Relaxed crystal structures

TiGeO4 (I-4m2), relaxed in HSE06:
{"group": "I-4m2", "cell": {"a": 3.691, "c": 9.596}, "sites": [["Ti", "2a", 0, 0, 0], ["Ge", "2c", 0, 0.5, 0.25], ["O", "4e", 0, 0, 0.208], ["O", "4f", 0, 0.5, 0.0538]]}

TiSnO4 (I-4m2), relaxed in HSE06:
{"group": "I-4m2", "cell": {"a": 3.838, "c": 10.187}, "sites": [["Ti", "2a", 0, 0, 0], ["Sn", "2c", 0, 0.5, 0.25], ["O", "4e", 0, 0, 0.1946], ["O", "4f", 0, 0.5, 0.0427]]}

AlTi2AsO8 (I-42d), relaxed in HSE06:
{"group": "I-42d", "cell": {"a": 5.203, "c": 18.847}, "sites": [["Al", "4a", 0, 0, 0], ["As", "4b", 0, 0, 0.5], ["Ti", "8d", 0.2415, 0.25, 0.125], ["O", "16e", 0.2582, 0.2552, 0.019], ["O", "8c", 0, 0, 0.0981], ["O", "8c", 0, 0, 0.5973]]}

AlTi2AsO8 (C222), relaxed in HSE06:
{"group": "C222", "cell": {"a": 5.202, "b": 9.425, "c": 5.204}, "sites": [["Al", "2a", 0, 0, 0], ["As", "2c", 0.5, 0, 0.5], ["Ti", "4k", 0.25, 0.25, 0.2413], ["O", "8l", 0.2566, 0.038, 0.2568], ["O", "4g", 0, 0.1961, 0], ["O", "4h", 0, 0.3054, 0.5]]}

Ti4Ge3SiO16 (P-42m), relaxed in HSE06:
{"group": "P-42m", "cell": {"a": 5.187, "c": 9.503}, "sites": [["Si", "1a", 0, 0, 0], ["Ge", "1d", 0.5, 0.5, 0], ["Ge", "2f", 0.5, 0, 0.5], ["Ti", "4n", 0.248, 0.248, 0.2453], ["O", "4n", 0.2435, 0.2435, 0.036], ["O", "4n", 0.2492, 0.2492, 0.4567], ["O", "2g", 0, 0, 0.1856], ["O", "2h", 0.5, 0.5, 0.1938], ["O", "4m", 0, 0.5, 0.3009]]}

TiGeO4 (P2/c), relaxed in HSE06:
{"group": "P2/c", "cell": {"a": 4.435, "b": 5.383, "c": 4.829, "beta": 88.89}, "sites": [["Ti", "2e", 0, 0.1649, 0.25], ["Ge", "2f", 0.5, 0.6557, 0.25], ["O", "4g", 0.2758, 0.3862, 0.4259], ["O", "4g", 0.2336, 0.8798, 0.4142]]}

TiGeO4 (I-4), relaxed in HSE06:
{"group": "I-4", "cell": {"a": 5.624, "c": 8.09}, "sites": [["Ge", "2a", 0, 0, 0], ["Ti", "2c", 0, 0.5, 0.25], ["O", "8g", 0.0584, 0.2455, 0.1231]]}
